Relaxed crystal structures

SnMo2Se5 (P63mc), relaxed in r2SCAN+rVV10:
{"group": "P6_3mc", "cell": {"a": 3.41, "c": 37.375}, "sites": [["Sn", "2b", "1/3", "2/3", 0], ["Mo", "2a", 0, 0, 0.1888], ["Mo", "2b", "1/3", "2/3", 0.3603], ["Se", "2a", 0, 0, 0.3168], ["Se", "2a", 0, 0, 0.4037], ["Se", "2b", "1/3", "2/3", 0.546], ["Se", "2b", "1/3", "2/3", 0.6454], ["Se", "2b", "1/3", "2/3", 0.7322]]}

SnMo2Se5 (P21), relaxed in r2SCAN+rVV10:
{"group": "P2_1", "cell": {"a": 5.795, "b": 6.537, "c": 19.179, "beta": 93.08}, "sites": [["Sn", "2a", 0.0116, 0, 0.0765], ["Sn", "2a", 0.4849, 0.9977, 0.9235], ["Mo", "2a", 0.1368, 0.0862, 0.3291], ["Mo", "2a", 0.1373, 0.5863, 0.3291], ["Mo", "2a", 0.3631, 0.3377, 0.671], ["Mo", "2a", 0.3633, 0.8377, 0.6709], ["Se", "2a", 0.0033, 0.4304, 0.0634], ["Se", "2a", 0.1795, 0.0876, 0.5844], ["Se", "2a", 0.1796, 0.5875, 0.5844], ["Se", "2a", 0.2102, 0.088, 0.7574], ["Se", "2a", 0.2107, 0.5883, 0.7575], ["Se", "2a", 0.2894, 0.8358, 0.2425], ["Se", "2a", 0.2897, 0.3357, 0.2426], ["Se", "2a", 0.3204, 0.3363, 0.4157], ["Se", "2a", 0.3206, 0.8364, 0.4156], ["Se", "2a", 0.4809, 0.426, 0.9364]]}

SnMo2Se5 (P-1), relaxed in r2SCAN+rVV10:
{"group": "P-1", "cell": {"a": 6.537, "b": 5.795, "c": 38.055, "alpha": 90.23, "beta": 89.69, "gamma": 89.86}, "sites": [["Sn", "2i", 0.1722, 0.9111, 0.0372], ["Sn", "2i", 0.6709, 0.4134, 0.0372], ["Sn", "2i", 0.6724, 0.9072, 0.1154], ["Sn", "2i", 0.1709, 0.4026, 0.1154], ["Se", "2i", 0.6016, 0.8954, 0.0451], ["Se", "2i", 0.0992, 0.4031, 0.045], ["Se", "2i", 0.1008, 0.9055, 0.108], ["Se", "2i", 0.5978, 0.3958, 0.1079], ["Mo", "2i", 0.0091, 0.3261, 0.242], ["Mo", "2i", 0.5091, 0.3259, 0.242], ["Mo", "2i", 0.2577, 0.8255, 0.242], ["Mo", "2i", 0.7576, 0.8261, 0.242], ["Se", "2i", 0.0087, 0.6567, 0.1985], ["Se", "2i", 0.5087, 0.6567, 0.1984], ["Se", "2i", 0.261, 0.1563, 0.1985], ["Se", "2i", 0.7613, 0.1572, 0.1984], ["Se", "2i", 0.0065, 0.659, 0.2856], ["Se", "2i", 0.5065, 0.6588, 0.2856], ["Se", "2i", 0.2578, 0.1588, 0.2855], ["Se", "2i", 0.7577, 0.159, 0.2856], ["Mo", "2i", 0.0027, 0.6651, 0.414], ["Mo", "2i", 0.5027, 0.6651, 0.414], ["Mo", "2i", 0.2527, 0.1651, 0.414], ["Mo", "2i", 0.7527, 0.1651, 0.414], ["Se", "2i", 0.0039, 0.332, 0.3705], ["Se", "2i", 0.5039, 0.332, 0.3705], ["Se", "2i", 0.2539, 0.832, 0.3705], ["Se", "2i", 0.7539, 0.832, 0.3705], ["Se", "2i", 0.0011, 0.3343, 0.4575], ["Se", "2i", 0.5011, 0.3343, 0.4575], ["Se", "2i", 0.2511, 0.8343, 0.4575], ["Se", "2i", 0.7511, 0.8343, 0.4575]]}

SnMo2Se5 (P1), relaxed in r2SCAN+rVV10:
{"group": "P1", "cell": {"a": 6.558, "b": 8.846, "c": 19.201, "alpha": 93.11, "beta": 90.39, "gamma": 79.26}, "sites": [["Sn", "1a", 0.04, 0, 0.077], ["Sn", "1a", 0.3791, 0.3351, 0.0781], ["Sn", "1a", 0.7095, 0.6694, 0.077], ["Sn", "1a", 0.54, -0.0153, 0.9239], ["Sn", "1a", 0.8793, 0.3177, 0.925], ["Sn", "1a", 0.2138, 0.6481, 0.9232], ["Se", "1a", 0.4546, 0.0197, 0.0637], ["Se", "1a", 0.7962, 0.3524, 0.0648], ["Se", "1a", 0.1254, 0.6851, 0.0626], ["Se", "1a", 0.9552, 0.0046, 0.9372], ["Se", "1a", 0.297, 0.3371, 0.9384], ["Se", "1a", 0.6274, 0.671, 0.9374], ["Mo", "1a", 0.284, 0.1052, 0.3298], ["Mo", "1a", 0.7846, 0.1054, 0.33], ["Mo", "1a", 0.4491, 0.4387, 0.3304], ["Mo", "1a", 0.9499, 0.4389, 0.3306], ["Mo", "1a", 0.6161, 0.7722, 0.3301], ["Mo", "1a", 0.1163, 0.7721, 0.33], ["Se", "1a", 0.8392, 0.8735, 0.2435], ["Se", "1a", 0.3392, 0.873, 0.2432], ["Se", "1a", 0.6721, 0.5402, 0.2444], ["Se", "1a", 0.1718, 0.5402, 0.2439], ["Se", "1a", 0.5075, 0.2074, 0.2439], ["Se", "1a", 1.007, 0.2081, 0.2438], ["Se", "1a", 0.8377, 0.8944, 0.4163], ["Se", "1a", 0.3374, 0.8945, 0.4163], ["Se", "1a", 0.6704, 0.5613, 0.4167], ["Se", "1a", 0.1707, 0.5614, 0.4168], ["Se", "1a", 0.5051, 0.2271, 0.4163], ["Se", "1a", 1.0055, 0.2272, 0.4165], ["Mo", "1a", 0.8367, 0.923, 0.671], ["Mo", "1a", 0.3362, 0.9231, 0.6711], ["Mo", "1a", 0.6702, 0.5892, 0.6713], ["Mo", "1a", 0.1699, 0.59, 0.6713], ["Mo", "1a", 0.5016, 0.2562, 0.6716], ["Mo", "1a", 1.0023, 0.2566, 0.6716], ["Se", "1a", 0.2809, 0.1345, 0.5851], ["Se", "1a", 0.7809, 0.1347, 0.5851], ["Se", "1a", 0.4486, 0.4671, 0.5851], ["Se", "1a", 0.9489, 0.4673, 0.5851], ["Se", "1a", 0.6154, 0.8004, 0.5848], ["Se", "1a", 0.1155, 0.8007, 0.5847], ["Se", "1a", 0.279, 0.1541, 0.758], ["Se", "1a", 0.7789, 0.1543, 0.7576], ["Se", "1a", 0.4469, 0.4884, 0.7579], ["Se", "1a", 0.9474, 0.4889, 0.758], ["Se", "1a", 0.6141, 0.8212, 0.757], ["Se", "1a", 0.1139, 0.8218, 0.7575]]}

SnMo2Se5 (P312), relaxed in r2SCAN+rVV10:
{"group": "P312", "cell": {"a": 6.674, "c": 28.704}, "sites": [["Sn", "6l", 0.3333, 0.0011, 0.0421], ["Se", "2g", 0, 0, 0.0951], ["Se", "2h", "1/3", "2/3", 0.0939], ["Se", "2i", "2/3", "1/3", 0.0951], ["Se", "2h", "1/3", "2/3", 0.2161], ["Se", "6l", 0.8334, 0.1668, 0.2154], ["Mo", "2i", "2/3", "1/3", 0.2728], ["Mo", "6l", 0.1664, 0.8335, 0.273], ["Se", "2h", "1/3", "2/3", 0.3304], ["Se", "6l", 0.8333, 0.1668, 0.3303], ["Se", "2i", "2/3", "1/3", 0.4426], ["Se", "6l", 0.1667, 0.8333, 0.4426], ["Mo", "1d", "1/3", "2/3", 0.5], ["Mo", "3k", 0.8333, 0.1667, 0.5]]}

SnMo2Se5 (P21/m), relaxed in r2SCAN+rVV10:
{"group": "P2_1/m", "cell": {"a": 16.232, "b": 3.365, "c": 7.418, "beta": 104.57}, "sites": [["Sn", "2e", 0.427, 0.25, 0.7058], ["Mo", "2e", 0.0992, 0.25, 0.9262], ["Mo", "2e", 0.2287, 0.75, 0.8628], ["Se", "2e", 0.0693, 0.75, 0.1707], ["Se", "2e", 0.25, 0.25, 0.1234], ["Se", "2e", 0.3995, 0.75, 0.9688], ["Se", "2e", 0.0786, 0.75, 0.6681], ["Se", "2e", 0.2512, 0.25, 0.6113]]}

SnMo2Se5 (P21), relaxed in r2SCAN+rVV10:
{"group": "P2_1", "cell": {"a": 5.796, "b": 6.536, "c": 38.431, "beta": 93.47}, "sites": [["Sn", "2a", -0.0875, -0.0016, 0.0417], ["Sn", "2a", 0.4109, 0.4966, 0.0417], ["Sn", "2a", -0.065, 0.5, 0.1183], ["Sn", "2a", 0.438, -0.0012, 0.1183], ["Se", "2a", -0.0886, 0.4286, 0.0483], ["Se", "2a", 0.4021, 0.9267, 0.0482], ["Se", "2a", -0.0735, 0.9297, 0.1118], ["Se", "2a", 0.437, 0.4271, 0.1119], ["Se", "2a", 0.2148, 0.3369, 0.2009], ["Se", "2a", 0.2152, 0.8369, 0.2009], ["Se", "2a", 0.7153, 0.0891, 0.2009], ["Se", "2a", 0.7147, 0.5895, 0.2008], ["Mo", "2a", 0.5643, 0.3389, 0.244], ["Mo", "2a", 0.5641, 0.8389, 0.2441], ["Mo", "2a", 0.0646, 0.0874, 0.2441], ["Mo", "2a", 0.0642, 0.5873, 0.2441], ["Se", "2a", 0.2499, 0.3375, 0.2873], ["Se", "2a", 0.2497, 0.8374, 0.2873], ["Se", "2a", 0.7498, 0.0888, 0.2873], ["Se", "2a", 0.7497, 0.5886, 0.2873], ["Se", "2a", 0.6131, 0.3381, 0.3715], ["Se", "2a", 0.6131, 0.8381, 0.3715], ["Se", "2a", 0.1131, 0.088, 0.3715], ["Se", "2a", 0.1131, 0.588, 0.3715], ["Mo", "2a", 0.2985, 0.338, 0.4147], ["Mo", "2a", 0.2985, 0.838, 0.4147], ["Mo", "2a", 0.7985, 0.0881, 0.4147], ["Mo", "2a", 0.7985, 0.5881, 0.4147], ["Se", "2a", 0.6478, 0.3381, 0.4579], ["Se", "2a", 0.6478, 0.8381, 0.4579], ["Se", "2a", 0.1478, 0.088, 0.4579], ["Se", "2a", 0.1478, 0.588, 0.4579]]}

SnMo2Se5 (P21/c), relaxed in r2SCAN+rVV10:
{"group": "P2_1/c", "cell": {"a": 19.134, "b": 6.557, "c": 5.794, "beta": 91.61}, "sites": [["Sn", "4e", 0.0767, 0.0098, 0.253], ["Mo", "4e", 0.3291, 0.124, 0.4014], ["Mo", "4e", 0.3289, 0.6246, 0.4013], ["Se", "4e", 0.0633, 0.0701, 0.7565], ["Se", "4e", 0.2422, 0.6261, 0.0614], ["Se", "4e", 0.2427, 0.1262, 0.061], ["Se", "4e", 0.4156, 0.1254, 0.0772], ["Se", "4e", 0.4156, 0.6257, 0.0775]]}

SnMo2Se5 (P1), relaxed in r2SCAN+rVV10:
{"group": "P1", "cell": {"a": 6.543, "b": 14.582, "c": 19.194, "alpha": 93.09, "beta": 90.27, "gamma": 83.59}, "sites": [["Sn", "1a", 0, 0.002, 0.077], ["Sn", "1a", 0.4035, 0.2042, 0.0774], ["Sn", "1a", 0.7993, 0.4032, 0.0764], ["Sn", "1a", 0.2035, 0.6026, 0.0775], ["Sn", "1a", 0.6014, 0.8043, 0.0767], ["Sn", "1a", 0.4991, 0.9939, 0.924], ["Sn", "1a", 0.9043, 0.1918, 0.9242], ["Sn", "1a", 0.3009, 0.3925, 0.9229], ["Sn", "1a", 0.7023, 0.5934, 0.9246], ["Sn", "1a", 0.1041, 0.7912, 0.9231], ["Se", "1a", 0.4227, 0.0117, 0.064], ["Se", "1a", 0.8293, 0.2101, 0.0639], ["Se", "1a", 0.2222, 0.4111, 0.0629], ["Se", "1a", 0.6281, 0.611, 0.0645], ["Se", "1a", 0.026, 0.8101, 0.0629], ["Se", "1a", 0.9231, 0.0015, 0.9369], ["Se", "1a", 0.3292, 0.2022, 0.9376], ["Se", "1a", 0.7234, 0.4019, 0.9365], ["Se", "1a", 0.1279, 0.6017, 0.9376], ["Se", "1a", 0.5268, 0.8024, 0.937], ["Mo", "1a", 0.239, 0.0622, 0.3295], ["Mo", "1a", 0.7396, 0.0623, 0.3297], ["Mo", "1a", 0.4376, 0.2623, 0.3299], ["Mo", "1a", 0.938, 0.2625, 0.3299], ["Mo", "1a", 0.139, 0.4622, 0.3294], ["Mo", "1a", 0.6392, 0.4623, 0.3295], ["Mo", "1a", 0.338, 0.6622, 0.3297], ["Mo", "1a", 0.8386, 0.6623, 0.3299], ["Mo", "1a", 0.0382, 0.8624, 0.3296], ["Mo", "1a", 0.5381, 0.8624, 0.3297], ["Se", "1a", 0.2718, 0.923, 0.2428], ["Se", "1a", 0.7717, 0.9233, 0.243], ["Se", "1a", 0.0714, 0.7235, 0.2434], ["Se", "1a", 0.5718, 0.7234, 0.2437], ["Se", "1a", 0.3731, 0.5233, 0.243], ["Se", "1a", 0.8729, 0.5236, 0.243], ["Se", "1a", 0.171, 0.323, 0.2431], ["Se", "1a", 0.6709, 0.3232, 0.2434], ["Se", "1a", 0.4733, 0.1234, 0.2436], ["Se", "1a", 0.9729, 0.1238, 0.2434], ["Se", "1a", 0.2711, 0.9358, 0.416], ["Se", "1a", 0.7713, 0.9357, 0.4161], ["Se", "1a", 0.0713, 0.7358, 0.4162], ["Se", "1a", 0.571, 0.7357, 0.4161], ["Se", "1a", 0.3718, 0.5355, 0.4159], ["Se", "1a", 0.8721, 0.5356, 0.416], ["Se", "1a", 0.1708, 0.3359, 0.4162], ["Se", "1a", 0.6707, 0.3359, 0.4162], ["Se", "1a", 0.4718, 0.1355, 0.4161], ["Se", "1a", 0.9722, 0.1356, 0.4161], ["Mo", "1a", 0.2707, 0.9529, 0.671], ["Mo", "1a", 0.7711, 0.9529, 0.6709], ["Mo", "1a", 0.0709, 0.7529, 0.6711], ["Mo", "1a", 0.5711, 0.7525, 0.6711], ["Mo", "1a", 0.3697, 0.5528, 0.6711], ["Mo", "1a", 0.8702, 0.553, 0.6711], ["Mo", "1a", 0.1713, 0.3529, 0.6709], ["Mo", "1a", 0.6717, 0.3526, 0.6709], ["Mo", "1a", 0.47, 0.1526, 0.6712], ["Mo", "1a", 0.9702, 0.1529, 0.6713], ["Se", "1a", 0.2371, 0.0795, 0.5847], ["Se", "1a", 0.7373, 0.0796, 0.5848], ["Se", "1a", 0.4384, 0.2792, 0.5846], ["Se", "1a", 0.9385, 0.2793, 0.5846], ["Se", "1a", 0.1372, 0.4796, 0.5846], ["Se", "1a", 0.6373, 0.4795, 0.5847], ["Se", "1a", 0.3378, 0.6794, 0.5847], ["Se", "1a", 0.838, 0.6794, 0.5847], ["Se", "1a", 0.038, 0.8794, 0.5845], ["Se", "1a", 0.5381, 0.8793, 0.5846], ["Se", "1a", 0.2361, 0.0916, 0.7579], ["Se", "1a", 0.7361, 0.0918, 0.7577], ["Se", "1a", 0.4381, 0.2918, 0.7573], ["Se", "1a", 0.9385, 0.2921, 0.7576], ["Se", "1a", 0.1362, 0.4916, 0.7575], ["Se", "1a", 0.6362, 0.4915, 0.7571], ["Se", "1a", 0.337, 0.6918, 0.7578], ["Se", "1a", 0.8376, 0.6921, 0.7579], ["Se", "1a", 0.0376, 0.8919, 0.7573], ["Se", "1a", 0.5377, 0.8916, 0.757]]}

SnMo2Se5 (P21/c), relaxed in r2SCAN+rVV10:
{"group": "P2_1/c", "cell": {"a": 19.875, "b": 6.576, "c": 11.529, "beta": 105.08}, "sites": [["Sn", "4e", 0.0679, 0.2203, 0.0693], ["Sn", "4e", 0.0797, 0.6904, 0.2747], ["Mo", "4e", 0.3296, 0.0016, 0.5901], ["Mo", "4e", 0.3294, 0.2493, 0.8403], ["Mo", "4e", 0.3294, 0.5008, 0.5901], ["Mo", "4e", 0.3296, 0.75, 0.3397], ["Se", "4e", 0.0585, 0.1034, 0.3003], ["Se", "4e", 0.0738, 0.6825, 0.5181], ["Se", "4e", 0.243, 0.0004, 0.2179], ["Se", "4e", 0.2431, 0, 0.7174], ["Se", "4e", 0.2428, 0.2484, 0.9678], ["Se", "4e", 0.2438, 0.7481, 0.9674], ["Se", "4e", 0.4157, 0.0005, 0.295], ["Se", "4e", 0.4159, 0.0003, 0.7951], ["Se", "4e", 0.4158, 0.2487, 0.0451], ["Se", "4e", 0.4158, 0.7491, 0.045]]}
